Relaxed structures from a DFT study of an ordered monolayer of the phosphonic acid C12H27O3P (R-PO(OH)2 → RPO3H* + ½ H2, R = dodecyl) on bare Ta(110)

They can include metastable forms, forms that only their symmetry keeps from distorting, and reference structures, such as a clean host or a free molecule. Many lattices were held, and may come from another functional. Learned potentials proposed many of the starting structures, and made any amorphous part.

A slab (24 C, 52 H, 6 O, 2 P and 20 Ta atoms), relaxed in rev-vdW-DF2 with the first 10 atoms held:
104
Lattice="6.6556 5.3786 0 -3.8032 2.6893 0 0 0 48" pbc="T T F"
Ta -1.902 1.345 1
Ta 0.951 1.345 1
Ta 0 4.034 1
Ta 2.852 4.034 1
Ta 1.902 6.723 1
Ta 0 0 3.329
Ta -0.951 2.689 3.329
Ta 1.902 2.689 3.329
Ta 0.951 5.379 3.329
Ta 3.803 5.379 3.329
Ta 0.936 1.337 5.646
Ta -1.893 1.352 5.644
Ta -0.017 4.018 5.629
Ta 2.856 4.034 5.644
Ta 1.917 6.735 5.625
Ta 0.976 5.357 7.723
Ta 1.83 2.704 8.023
Ta 3.874 5.369 7.991
Ta -0.977 2.704 8.063
Ta 2.883 8.039 8.12
O 1.88 3.139 10.106
O 3.894 4.75 10.1
O -3.596 2.624 10.213
O -1.063 3.02 10.235
H -0.097 4.244 10.734
P 3.113 3.652 10.858
H 4.492 5.819 11.042
P -2.313 2.613 11.06
O 0.27 5.111 11.122
O 4.597 6.582 11.714
H 1.093 1.97 12.202
H 2.41 5.365 12.314
C -2.574 3.617 12.53
C 2.719 4.323 12.487
H 0.243 0.596 12.906
H 1.828 3.797 12.866
H 4.806 4.606 13.072
H -0.537 3.852 13.245
C 3.856 4.266 13.518
C -1.502 3.464 13.617
H -1.348 2.391 13.83
H 0.215 5.913 13.843
H 3.369 6.188 14.368
H 1.73 2.565 14.706
C 3.523 5.15 14.722
C -1.878 4.184 14.913
H 2.552 4.829 15.153
H 0.968 1.086 15.294
H 5.546 5.507 15.398
H 0.161 4.425 15.6
C 4.588 5.138 15.816
C -0.809 4.069 16.001
H 4.781 4.097 16.139
H -0.654 3.003 16.26
H 4.005 7.024 16.71
H 2.465 3.229 16.988
C 4.201 5.982 17.032
C 2.65 2.172 17.261
H 3.24 5.609 17.44
H -0.448 0.997 17.744
H 1.694 1.799 17.679
H 0.883 5.174 17.929
C 5.252 5.98 18.142
C -0.076 4.802 18.344
H 5.462 4.936 18.446
H 0.108 3.748 18.628
H -2.034 2.457 19.068
H 3.165 3.973 19.297
C -1.817 1.413 19.37
C 3.364 2.922 19.587
H 3.884 6.39 19.767
H 2.41 2.541 20.002
H 0.178 1.834 20.098
H 1.577 5.995 20.279
C -0.771 1.413 20.485
C 0.629 5.584 20.68
H 6.114 5.748 20.774
H 0.847 4.534 20.958
H -1.45 3.24 21.432
H 3.783 4.72 21.647
C -1.207 2.199 21.723
C 4.025 3.677 21.929
H -2.15 1.767 22.113
H 3.086 3.249 22.332
H 0.773 2.671 22.459
H 2.212 6.836 22.639
C -0.163 2.215 22.84
C 1.283 6.372 23.028
H 0.099 1.175 23.116
H 1.553 5.33 23.287
H -0.908 4.004 23.798
H 4.34 5.451 24.02
C -0.622 2.974 24.085
C 4.64 4.422 24.29
H -1.543 2.502 24.476
H 3.729 3.934 24.688
H 1.355 3.513 24.833
H 2.817 7.665 25.016
C 0.434 3.023 25.189
C 1.908 7.155 25.378
H 0.707 2.009 25.525
H 2.2 6.139 25.692
H 0.077 3.582 26.068
H 5.36 5.005 26.272

A slab (24 C, 52 H, 6 O, 2 P and 20 Ta atoms), relaxed in rev-vdW-DF2 with the first 10 atoms held:
104
Lattice="6.6556 5.3786 0 -3.8032 2.6893 0 0 0 48" pbc="T T F"
Ta -1.902 1.345 1
Ta 0.951 1.345 1
Ta 0 4.034 1
Ta 2.852 4.034 1
Ta 1.902 6.723 1
Ta 0 0 3.329
Ta -0.951 2.689 3.329
Ta 1.902 2.689 3.329
Ta 0.951 5.379 3.329
Ta 3.803 5.379 3.329
Ta -1.894 1.344 5.635
Ta 0.954 1.359 5.627
Ta -0.007 4.035 5.622
Ta 2.852 4.023 5.645
Ta 1.906 6.718 5.656
Ta 3.828 5.325 7.842
Ta 0.887 5.362 7.908
Ta 0.017 0.073 7.974
Ta -0.958 2.714 8.002
Ta 1.927 2.642 8.093
O 2.321 5.443 9.644
O 2.708 7.914 10.07
O -0.851 2.411 10.18
O 1.703 2.732 10.273
P 2.715 6.517 10.702
H -1.77 1.335 10.759
P 0.358 2.855 11.023
H -0.734 4.751 10.964
O 4.151 6.197 11.257
O 0.02 4.328 11.496
H 4.474 3.741 11.923
H 0.79 0.883 12.231
C 1.728 6.519 12.201
C 0.605 1.924 12.553
H 5.653 4.85 12.599
H 2.179 4.484 12.85
H 1.572 2.289 12.95
H -1.439 1.66 13.253
C 2.122 5.502 13.273
H 3.136 5.735 13.647
C -0.463 1.992 13.65
H -0.596 3.04 13.976
H 0.122 5.251 14.035
C 1.119 5.535 14.425
H 0.098 0.081 14.508
H 1.014 6.578 14.785
C -0.07 1.121 14.85
H 0.908 1.462 15.247
H 1.619 3.593 15.24
C 1.489 4.633 15.597
H 4.575 6.167 15.583
C -1.1 1.12 15.981
H 2.476 4.935 16
H -1.257 2.154 16.342
H -0.533 4.355 16.311
C 0.451 4.664 16.717
H 2.302 7.255 16.792
H 0.315 5.708 17.062
C 5.953 5.601 17.156
H 0.281 0.547 17.55
H 0.955 2.737 17.563
C 0.811 3.779 17.908
H 3.947 5.268 17.901
H 1.791 4.095 18.317
C 4.931 5.595 18.294
H -1.215 3.491 18.611
H 4.777 6.629 18.658
C -0.234 3.808 19.021
H 1.674 6.35 19.103
H -0.378 4.851 19.365
C 5.33 4.697 19.466
H 0.274 1.882 19.871
H 2.512 7.708 19.857
C 0.126 2.925 20.214
H 3.326 4.37 20.219
H 1.105 3.245 20.624
C 4.312 4.696 20.607
H -1.897 2.622 20.918
H 4.162 5.732 20.967
C -0.921 2.953 21.326
H 1.051 5.454 21.423
H -1.075 3.997 21.658
C 0.912 6.493 21.78
H -0.388 1.044 22.202
H 1.904 6.814 22.158
C -0.553 2.088 22.531
H 2.719 3.491 22.56
H 0.419 2.429 22.94
C 3.711 3.817 22.932
H 4.092 7.113 23.233
H 3.569 4.857 23.284
C -1.606 2.115 23.638
H 0.44 4.582 23.76
H -1.8 3.164 23.93
C 0.321 5.625 24.11
H 1.322 5.938 24.464
H 5.662 5.634 24.607
C -1.204 1.306 24.871
H 2.126 2.669 24.945
H -0.293 1.719 25.334
C 3.132 2.985 25.27
H 4.658 6.687 25.635
H 3.041 4.009 25.67
H -0.365 5.016 26.098

A slab (24 C, 52 H, 6 O, 2 P and 20 Ta atoms), relaxed in rev-vdW-DF2 with the first 10 atoms held:
104
Lattice="6.6556 5.3786 0 -3.8032 2.6893 0 0 0 48" pbc="T T F"
Ta -1.902 1.345 1
Ta 0.951 1.345 1
Ta 0 4.034 1
Ta 2.852 4.034 1
Ta 1.902 6.723 1
Ta 0 0 3.329
Ta -0.951 2.689 3.329
Ta 1.902 2.689 3.329
Ta 0.951 5.379 3.329
Ta 3.803 5.379 3.329
Ta 0.949 1.348 5.642
Ta 2.85 4.024 5.594
Ta 1.917 6.697 5.611
Ta -1.873 1.357 5.662
Ta -0.015 4.03 5.69
Ta 1.841 2.73 7.863
Ta 3.816 5.316 7.86
Ta 2.895 8 7.874
Ta 1.04 5.361 8.026
Ta -0.943 2.682 8.261
O -1.432 4.446 9.798
O 2.709 7.735 10.082
O 0.878 5.415 10.234
O 4.007 5.614 10.206
H 3.379 6.448 10.289
O -0.902 2.066 10.403
P 5.487 5.986 10.726
H 2.078 4.309 10.778
P -0.512 5.119 10.847
O 2.553 3.697 11.423
H 0.124 3.21 12.109
C -0.217 4.217 12.384
C 5.471 5.562 12.481
H 1.893 7.169 12.465
H 0.647 4.735 12.842
H 3.324 5.445 12.755
H -2.227 3.643 12.9
H -0.317 0.675 12.951
C 4.208 5.779 13.322
C -1.379 4.17 13.373
H 2.076 2.505 13.593
H 4.075 6.847 13.559
H 4.491 3.898 14.33
H -0.692 2.428 14.47
C 4.319 4.957 14.609
C -0.996 3.471 14.679
H 2.214 4.666 15.028
H -0.097 3.962 15.103
H 5.228 5.268 15.161
H -3.041 3.075 15.271
C 3.122 5.021 15.554
C -2.114 3.481 15.722
H 2.921 6.069 15.846
H 1.455 1.837 16.001
H 3.549 3.125 16.498
H -1.553 1.632 16.694
C 3.365 4.174 16.804
C -1.781 2.677 16.979
H 4.305 4.51 17.285
H -0.85 3.073 17.431
H 1.303 3.84 17.384
H 2.824 7.691 17.573
C 2.244 4.205 17.84
C -2.892 2.686 18.028
H 2.048 5.25 18.147
H 0.702 1.039 18.337
H 2.773 2.318 18.758
H 4.299 6.18 18.947
C 2.578 3.362 19.072
C -2.558 1.845 19.259
H 3.532 3.724 19.506
H -1.612 2.211 19.704
H 0.549 2.997 19.736
H 2.059 6.856 19.896
C 1.503 3.371 20.157
C 3.008 7.23 20.331
H 1.306 4.412 20.477
H -0.048 0.204 20.646
H -1.713 4.176 21.046
H 3.565 5.346 21.242
C 1.89 2.526 21.372
C 3.372 6.39 21.555
H 2.849 2.902 21.781
H 4.33 6.759 21.972
H -0.117 2.129 22.082
H 1.357 6.006 22.253
C 0.842 2.513 22.484
C 2.31 6.405 22.655
H 0.636 3.55 22.812
H 2.098 7.451 22.947
H -2.335 3.326 23.352
H 2.926 4.559 23.596
C 1.259 1.669 23.689
C 2.714 5.603 23.892
H 2.216 2.056 24.086
H 3.666 6.005 24.286
H -0.748 1.253 24.438
H 0.698 5.22 24.637
C 0.215 1.646 24.805
C 1.659 5.624 24.998
H 0.031 2.66 25.198
H 1.474 6.652 25.351
H 0.536 1.013 25.647
H 1.97 5.021 25.866

A slab (24 C, 52 H, 6 O, 2 P and 20 Ta atoms), relaxed in rev-vdW-DF2 with the first 10 atoms held:
104
Lattice="6.6556 5.3786 0 -3.8032 2.6893 0 0 0 48" pbc="T T F"
Ta -1.902 1.345 1
Ta 0.951 1.345 1
Ta 0 4.034 1
Ta 2.852 4.034 1
Ta 1.902 6.723 1
Ta 0 0 3.329
Ta -0.951 2.689 3.329
Ta 1.902 2.689 3.329
Ta 0.951 5.379 3.329
Ta 3.803 5.379 3.329
Ta 0.942 1.325 5.604
Ta -1.901 1.366 5.596
Ta 0.013 4.041 5.675
Ta 2.851 4.032 5.652
Ta 1.879 6.724 5.681
Ta 1.928 2.62 7.837
Ta 3.784 5.49 7.791
Ta 0.003 0.049 8.014
Ta -0.997 2.684 8.025
Ta 0.909 5.347 8.158
O 1.857 3.861 9.625
O -0.707 2.662 10.229
O 3.707 5.469 10.191
H 4.755 5.429 10.273
O 6.234 5.494 10.278
O 0.348 5.684 10.36
P 3.074 4.039 10.568
H -1.76 3.656 10.831
P -0.14 1.454 11.003
O 1.387 1.552 11.364
H 1.392 4.046 12.208
C 2.482 4.188 12.277
H 4.606 6.775 12.391
C -0.968 1.48 12.606
H 2.637 5.241 12.574
H -0.685 4.898 12.879
H -0.817 2.492 13.026
H 2.244 7.477 13.137
C 3.084 3.224 13.306
H 4.128 3.504 13.536
C -0.519 0.41 13.603
H 0.552 0.55 13.839
H 1.192 2.998 14.311
C 2.245 3.206 14.585
H 4.242 5.685 14.641
C 5.31 5.837 14.889
H 2.24 4.216 15.043
H -1.119 3.86 15.17
H -1.281 1.476 15.323
H 1.898 6.487 15.5
C 2.694 2.181 15.626
C 5.738 4.814 15.94
H -0.058 5.06 15.916
H 2.994 7.675 16.216
H 0.755 2.009 16.568
C 1.806 2.186 16.87
H 3.809 4.691 16.911
C 4.867 4.855 17.195
H 1.819 3.199 17.32
H -1.624 2.835 17.494
H 4.904 5.874 17.631
H 1.441 5.508 17.824
C -1.598 3.853 17.933
H -0.547 4.022 18.236
C 1.466 6.527 18.261
H 2.517 6.699 18.562
H 0.253 1.04 18.861
C 1.304 1.208 19.168
H 3.32 3.709 19.194
C 4.371 3.879 19.497
H 1.33 2.229 19.598
H -2.153 1.864 19.828
H 4.396 4.898 19.931
H 0.927 4.533 20.143
C -2.119 2.888 20.251
H -1.068 3.052 20.557
C 0.956 5.555 20.573
H 2.008 5.723 20.876
H 6.382 5.488 21.169
H 2.808 2.758 21.506
C -3.026 2.96 21.48
C 0.057 5.612 21.808
H 0.812 1.296 21.897
H 3.893 3.946 22.232
H 3.953 6.309 22.163
H 0.381 3.58 22.477
C -2.664 1.959 22.576
H -1.613 2.116 22.889
C 0.442 4.606 22.891
H 1.502 4.754 23.172
H 2.028 7.281 23.475
C 3.076 7.426 23.798
H 2.311 1.871 23.857
C -0.432 4.699 24.142
H 0.272 0.384 24.211
H 3.377 5.386 24.508
H 3.44 3.034 24.556
H -0.121 2.656 24.84
C 3.424 6.419 24.892
C -0.049 3.688 25.222
H 4.445 6.581 25.274
H 0.988 3.843 25.56
H 2.731 6.491 25.745
H -0.706 3.765 26.102

A slab (12 C, 26 H, 3 O, 1 P and 12 Ta atoms), relaxed in rev-vdW-DF2 with the first 6 atoms held:
54
Lattice="4.754 2.6893 0 -3.8032 2.6893 0 0 0 48" pbc="T T F"
Ta -1.902 1.345 1
Ta 0.951 1.345 1
Ta 0 4.034 1
Ta 0 0 3.329
Ta -0.951 2.689 3.329
Ta 1.902 2.689 3.329
Ta -1.888 1.367 5.647
Ta 0.936 1.322 5.65
Ta 0 4.035 5.66
Ta 1.901 2.69 7.734
Ta -0.947 2.697 8.123
Ta 0.936 5.357 8.098
O -1.12 2.818 10.211
O 1.056 5.232 10.258
P -2.354 2.365 11.007
H 3.385 3.094 10.981
O 2.605 3.536 11.446
H 1.137 1.672 12.17
C -2.469 3.33 12.515
H -0.323 3.489 12.763
H 0.441 0.303 13.073
C -1.212 3.297 13.392
H -1.082 2.284 13.818
H 2.448 2.651 14.057
C 2.528 1.646 14.513
H 0.865 4.366 14.858
H 1.6 1.502 15.101
C -0.068 4.294 15.451
H -1.082 1.007 15.996
H -0.025 3.307 15.953
C 3.718 2.712 16.504
H -2.7 2.752 16.849
H 2.786 2.641 17.099
C -3.632 2.685 17.444
H 0.093 2.092 17.974
H 1.164 4.392 17.955
C 0.15 1.112 18.488
H -1.513 3.875 18.831
H -0.778 1.035 19.088
C 1.359 1.104 19.426
H -2.386 2.815 19.942
H 1.277 3.202 19.943
C 1.316 2.226 20.465
H 3.446 2.28 20.869
H 0.371 2.157 21.038
C 2.497 2.223 21.437
H 2.402 4.33 21.901
H -1.275 3.946 21.979
C 2.438 3.369 22.448
H -0.18 0.768 22.898
H 1.486 3.308 23.008
C 3.61 3.379 23.429
H 3.637 2.452 24.025
H -1.212 1.537 24.13

A slab (12 C, 26 H, 3 O, 1 P and 12 Ta atoms), relaxed in rev-vdW-DF2 with the first 6 atoms held:
54
Lattice="4.754 2.6893 0 -3.8032 2.6893 0 0 0 48" pbc="T T F"
Ta -1.902 1.345 1
Ta 0.951 1.345 1
Ta 0 4.034 1
Ta 0 0 3.329
Ta -0.951 2.689 3.329
Ta 1.902 2.689 3.329
Ta -1.891 1.357 5.644
Ta 0.935 1.325 5.652
Ta 0.003 4.038 5.663
Ta 1.906 2.689 7.756
Ta -0.951 2.699 8.024
Ta 0.014 0.012 8.14
O -0.741 2.725 10.198
O 0.002 0.255 10.26
H 2.33 1.418 10.612
O 1.672 2.178 10.747
P 0.165 1.664 10.85
H -2.335 1.675 12.438
C -0.165 1.685 12.622
H 0.013 2.738 12.914
H 3.102 2.83 12.954
H 0.628 1.092 13.113
C -1.554 1.234 13.085
C -1.781 1.622 14.548
H 0.807 4.269 14.512
H -1.695 2.724 14.646
H 1.551 2.76 15.06
C 1.634 3.863 15.129
H -0.96 1.21 15.168
H -3.239 2.712 16.647
H -0.725 4.225 16.576
C 1.441 4.297 16.583
H 0.045 2.738 17.141
C 0.114 3.844 17.192
H 2.277 3.907 17.195
H 1.567 1.517 18.649
C -0.071 4.298 18.64
H 3.796 2.715 18.688
H -1.448 2.733 19.225
C -1.39 3.84 19.263
H 0.773 3.924 19.252
H 0.07 1.492 20.74
C 2.234 1.618 20.708
H 2.278 2.725 20.742
C 0.929 1.143 21.348
H -2.916 2.725 21.316
H -0.714 3.955 21.315
C 0.752 1.614 22.793
H 0.776 2.721 22.82
H -1.425 1.443 22.859
C -0.542 1.108 23.431
H 1.619 1.279 23.393
H 4.188 2.695 23.454
H -0.655 1.467 24.465

A slab (12 C, 26 H, 3 O, 1 P and 12 Ta atoms), relaxed in rev-vdW-DF2 with the first 6 atoms held:
54
Lattice="4.754 2.6893 0 -3.8032 2.6893 0 0 0 48" pbc="T T F"
Ta -1.902 1.345 1
Ta 0.951 1.345 1
Ta 0 4.034 1
Ta 0 0 3.329
Ta -0.951 2.689 3.329
Ta 1.902 2.689 3.329
Ta 0.968 1.367 5.649
Ta -0.01 4.013 5.65
Ta -1.898 1.344 5.663
Ta -3.796 2.689 7.732
Ta -0.945 2.687 8.128
Ta 1.921 2.709 8.085
O -0.762 2.602 10.221
O 1.816 2.848 10.249
H 3.285 2.369 10.883
P 0.475 3.103 10.982
O 0.321 4.656 11.286
H 0.753 1.193 12.287
C 0.566 2.247 12.563
H -0.445 2.281 13.01
H 2.534 3.087 13.005
C 1.624 2.778 13.55
H 0.819 4.779 13.796
H 1.94 1.945 14.204
C 1.135 3.931 14.429
H -1.666 2.054 14.881
H 0.231 3.603 14.981
C 2.191 4.396 15.431
H 0.419 0.997 15.761
H 2.529 3.534 16.039
C -3.046 2.819 16.362
H -1.086 3.618 16.813
H 0.812 5.158 16.912
C -1.984 3.273 17.363
H 1.024 2.571 17.696
H -1.652 2.404 17.965
C 1.344 1.697 18.297
H 0.438 1.357 18.837
H 3.312 2.461 18.774
C 2.4 2.133 19.312
H 1.633 4.132 19.626
H -1.094 3.95 19.918
C 1.928 3.256 20.236
H -0.86 1.31 20.744
H 1.007 2.931 20.758
C 2.972 3.68 21.268
H -2.56 2.984 21.569
H 3.262 2.805 21.881
C -2.254 2.118 22.186
H -0.288 2.92 22.691
H 1.589 4.482 22.722
C -1.197 2.558 23.199
H -1.568 3.372 23.842
H -0.898 1.722 23.853

A slab (24 C, 52 H, 6 O, 2 P and 28 Ta atoms), relaxed in rev-vdW-DF2 with the first 14 atoms held:
112
Lattice="8.5572 8.0679 0 -3.8032 2.6893 0 0 0 48" pbc="T T F"
Ta -1.902 1.345 1
Ta 0.951 1.345 1
Ta 0 4.034 1
Ta 2.852 4.034 1
Ta 1.902 6.723 1
Ta 4.754 6.723 1
Ta 3.803 9.412 1
Ta 0 0 3.329
Ta -0.951 2.689 3.329
Ta 1.902 2.689 3.329
Ta 0.951 5.379 3.329
Ta 3.803 5.379 3.329
Ta 2.852 8.068 3.329
Ta 5.705 8.068 3.329
Ta 0.95 1.344 5.617
Ta 2.872 4.059 5.647
Ta 1.888 6.702 5.647
Ta 3.802 9.411 5.622
Ta 0.012 4.049 5.655
Ta 4.746 6.719 5.663
Ta 6.649 9.404 5.699
Ta 1.916 2.701 7.756
Ta 2.849 8.041 7.774
Ta -3.794 2.682 7.854
Ta -0.909 2.709 8.105
Ta 0.948 5.349 8.108
Ta 5.647 8.027 8.104
Ta 3.826 5.398 8.168
O -1.026 2.331 10.18
O 3.957 5.21 10.271
O 0.806 5.4 10.272
O 8.437 8.069 10.26
O 5.871 8.379 10.303
H 4.64 9.774 10.438
P 7.206 9.014 10.733
H 1.715 4.131 10.889
P 3.886 3.865 11.004
O 2.372 3.474 11.287
H 2.912 6.684 12.015
H 0.952 1.309 12.298
H 2.243 8.296 12.288
C -1.191 1.032 12.524
H 0.053 2.795 12.528
C 0.819 6.7 12.641
C 2.247 7.261 12.683
H -2.072 1.561 12.931
C 0.12 1.751 12.878
H 7.337 8.069 12.923
H 0.788 5.687 13.086
H 3.943 4.637 13.248
H 4.893 7.225 13.682
H -1.205 4.546 14.001
H 4.223 8.837 13.966
C 2.769 7.237 14.123
H 1.815 3.418 14.239
C 4.181 7.786 14.318
C 0.476 1.725 14.362
H 2.738 6.194 14.499
C 1.835 2.376 14.615
H 0.495 0.679 14.728
H 2.071 7.801 14.773
H -0.306 2.241 14.952
H 6.76 7.735 15.439
H 0.59 5.132 15.676
H 6.06 9.337 15.707
C 4.621 7.723 15.783
H 3.65 4.026 15.937
C 2.268 2.365 16.078
H 4.579 6.669 16.128
C 6.016 8.284 16.05
C -0.153 5.668 16.3
H 3.884 8.267 16.407
H -1.533 4.011 16.454
H 1.522 2.904 16.694
H 0.003 0.187 17.191
H 2.421 5.703 17.354
H -0.714 1.778 17.467
C 6.421 8.216 17.524
H 1.69 7.287 17.641
C -0.748 0.723 17.804
C 0.296 5.634 17.759
H 6.384 7.162 17.865
C 1.682 6.234 17.987
H 0.288 4.586 18.118
H 5.67 8.754 18.135
H 3.359 3.482 18.384
H -2.008 3.407 18.942
H 4.256 6.245 19.058
H 1.06 2.298 19.23
C -0.344 0.651 19.277
C 2.127 6.174 19.448
H 3.523 7.825 19.356
C 1.038 1.24 19.56
H 4.387 10.353 19.613
C 3.512 6.769 19.692
H 2.117 5.12 19.789
H -1.099 1.179 19.891
H 1.385 6.701 20.079
H -0.202 3.972 20.71
H 6.099 6.81 20.78
H 2.827 2.85 21.029
C -2.358 3.85 21.031
H 5.338 8.381 21.111
C 3.953 6.698 21.154
C -0.988 4.47 21.303
H -2.36 2.792 21.352
C 5.331 7.314 21.39
H 3.954 5.641 21.48
H 0.679 1.666 21.648
H 3.202 7.21 21.784
H -0.708 4.394 22.365
H 5.638 7.241 22.445

A slab (24 C, 52 H, 6 O, 2 P and 28 Ta atoms), relaxed in rev-vdW-DF2 with the first 14 atoms held:
112
Lattice="-9.5081 2.6893 0 -0.9508 -5.3786 0 0 0 48" pbc="T T F"
Ta -2.852 -4.034 1
Ta -9.508 -1.345 1
Ta -6.656 -1.345 1
Ta -3.803 -1.345 1
Ta -0.951 -1.345 1
Ta -7.606 1.345 1
Ta -4.754 1.345 1
Ta -7.606 -2.689 3.329
Ta -4.754 -2.689 3.329
Ta -1.902 -2.689 3.329
Ta -8.557 0 3.329
Ta -5.705 0 3.329
Ta -2.852 0 3.329
Ta 0 0 3.329
Ta -9.517 -1.357 5.619
Ta -3.802 -1.323 5.646
Ta -0.966 -1.348 5.65
Ta -7.586 1.354 5.646
Ta -2.865 -4.012 5.683
Ta -6.639 -1.359 5.683
Ta -4.758 1.325 5.653
Ta -8.559 -0.023 7.745
Ta -0.965 -5.373 7.793
Ta -4.757 -2.673 7.769
Ta -5.749 -0.012 8.093
Ta -2.844 0.018 8.105
Ta -7.631 -2.725 8.19
Ta -1.872 -2.665 8.191
H -8.917 0.798 10.123
O -2.893 -0.078 10.174
O -7.672 -2.936 10.273
O -2.035 -2.52 10.28
O -5.944 0.014 10.266
H -5.077 -1.264 10.808
P -2.904 -1.426 10.923
P -6.875 1.058 10.937
O -4.392 -1.975 11.031
O -8.389 0.571 10.964
H -1.901 -4.97 11.857
H -6.306 -2.431 12.502
C -2.377 -1.066 12.601
H -0.212 -0.978 12.672
C -1.062 -0.279 12.716
C -6.547 1.169 12.71
H -5.346 -3.868 12.805
H -3.207 -0.463 13.017
C -6.284 -3.36 13.094
H -6.487 0.139 13.109
H -7.463 1.617 13.134
H -2.353 -2.005 13.178
H -9.948 -0.773 13.386
C -1.992 -4.849 14.014
H -2.842 -4.138 13.988
H -4.912 -1.364 14.178
C -10.21 -1.383 14.273
H -9.372 -2.095 14.41
C -6.273 -2.99 14.58
H -7.199 -2.427 14.806
H -4.15 -2.757 14.946
H -1.241 -0.137 14.874
C -5.063 -2.133 14.96
H -8.716 0.871 15.049
H -5.358 1.479 15.211
H -1.639 -2.454 15.355
C -0.824 -3.187 15.514
H -3.631 0.004 15.849
C -9.059 0.253 15.902
H -8.249 -0.476 16.099
C -5.184 -1.434 16.314
H -6.05 -0.744 16.285
H -1.148 -3.81 16.371
H -8.554 -2.898 16.742
C -3.929 -0.646 16.696
H -3.086 -1.348 16.849
H -0.549 -0.813 16.922
H -5.412 -2.174 17.104
C -9.258 1.139 17.132
H -3.473 -3.764 17.494
C -8 1.88 17.584
H -4.94 0.927 17.778
H -7.211 1.144 17.832
C -4.11 0.214 17.947
H -9.635 0.518 17.969
C -3.807 -4.387 18.348
H -7.519 -1.264 18.428
H -9.981 -1.85 18.527
H -2.03 0.28 18.544
C -9.196 -2.587 18.786
H -4.429 -0.427 18.791
H -2.401 -2.117 19.151
C -7.95 -1.844 19.267
H -4.828 -2.777 19.371
C -4.013 -3.498 19.576
H -7.174 -2.578 19.561
H -8.656 2.193 19.622
C -2.759 -2.734 19.999
H -8.986 -0.162 20.135
H -6.5 0.395 20.129
H -1.946 -3.453 20.216
H -4.365 -4.12 20.422
C -8.226 -0.903 20.441
H -1.343 -0.451 20.807
C -6.976 -0.181 20.941
H -3.793 -1.123 21.002
C -2.977 -1.837 21.22
H -8.681 -1.48 21.269
H -6.229 -0.899 21.319
C -1.721 -1.071 21.637
H -7.209 0.521 21.757
H -0.914 -1.763 21.928
H -3.334 -2.456 22.064
H -1.916 -0.404 22.491

A slab (24 C, 52 H, 6 O, 2 P and 28 Ta atoms), relaxed in rev-vdW-DF2 with the first 14 atoms held:
112
Lattice="8.5572 8.0679 0 -3.8032 2.6893 0 0 0 48" pbc="T T F"
Ta -1.902 1.345 1
Ta 0.951 1.345 1
Ta 0 4.034 1
Ta 2.852 4.034 1
Ta 1.902 6.723 1
Ta 4.754 6.723 1
Ta 3.803 9.412 1
Ta 0 0 3.329
Ta -0.951 2.689 3.329
Ta 1.902 2.689 3.329
Ta 0.951 5.379 3.329
Ta 3.803 5.379 3.329
Ta 2.852 8.068 3.329
Ta 5.705 8.068 3.329
Ta 0.938 1.327 5.604
Ta 1.9 6.71 5.633
Ta 4.743 6.737 5.627
Ta 3.799 9.413 5.619
Ta 0.012 4.033 5.683
Ta 2.868 4.051 5.7
Ta 6.647 9.392 5.694
Ta 1.854 2.62 7.832
Ta 2.813 8.094 7.793
Ta 0.984 5.356 7.922
Ta 4.752 10.751 7.857
Ta -0.907 2.602 8.12
Ta 3.806 5.518 8.071
Ta 5.613 8.001 8.116
O -0.464 5.343 9.639
O 3.295 5.163 10.117
O -1.061 2.291 10.239
O 8.388 8.032 10.323
O 5.821 8.344 10.288
H 0.902 3.447 10.388
H 4.543 9.729 10.439
P 3.025 3.769 10.687
P 7.142 8.968 10.765
O 1.522 3.572 11.174
H 2.18 6.507 11.61
H 5.186 5.314 12.094
C 0.106 6.256 12.241
C 1.478 6.931 12.347
H 0.182 5.172 12.432
H 0.789 1.16 12.492
C 7.196 8.985 12.566
H -0.09 2.644 12.795
H 7.11 7.935 12.904
H 6.298 9.513 12.937
H 3.227 3.982 13.005
C -0.067 1.574 13.058
H 4.142 6.91 13.349
C 2.017 6.766 13.77
H 3.379 8.452 13.758
H 2.054 5.686 14.022
C 3.396 7.375 14.022
H -1.459 4.269 14.292
H 1.294 7.208 14.485
C 0.209 1.421 14.55
H 1.544 3.118 14.624
H 0.211 0.348 14.829
C 1.555 2.048 14.914
H -0.602 1.889 15.141
H 5.974 7.273 15.197
C 3.826 7.214 15.482
H 5.247 8.85 15.538
H 3.803 6.137 15.748
C 5.206 7.777 15.816
H 0.272 4.722 16.042
H 3.071 7.696 16.135
C 1.941 1.929 16.385
H 3.323 3.595 16.383
H -1.87 3.551 16.685
C -0.487 5.216 16.681
H 1.176 2.424 17.014
H 7.716 7.698 17.06
C 5.563 7.624 17.296
H -1.587 1.197 17.395
H 5.524 6.551 17.571
C 6.932 8.191 17.668
H 2.064 5.166 17.79
H 4.784 8.118 17.91
C -0.071 5.096 18.146
H 1.339 6.739 18.143
H -0.095 4.029 18.445
C 1.316 5.669 18.434
H 2.984 2.914 18.784
H -2.939 2.758 18.931
C 7.268 8.037 19.151
H 0.098 1.626 19.262
H 7.239 6.963 19.423
C 0.07 0.552 19.535
H 3.868 5.612 19.557
H 6.477 8.521 19.757
C 1.731 5.533 19.899
H 3.136 7.179 19.918
H 1.709 4.463 20.186
C 3.115 6.107 20.201
H 0.979 6.031 20.541
H -1.231 3.241 20.817
C 0.403 0.402 21.02
H 1.768 2.098 21.169
H 5.148 10.086 21.288
C -2.051 3.706 21.391
H 5.684 6.078 21.354
H -0.399 0.871 21.621
C 3.526 5.962 21.667
H 4.92 7.638 21.73
H 3.517 4.891 21.942
C 4.901 6.56 21.963
H 2.764 6.446 22.307
H -1.826 3.582 22.461
H 5.178 6.442 23.022
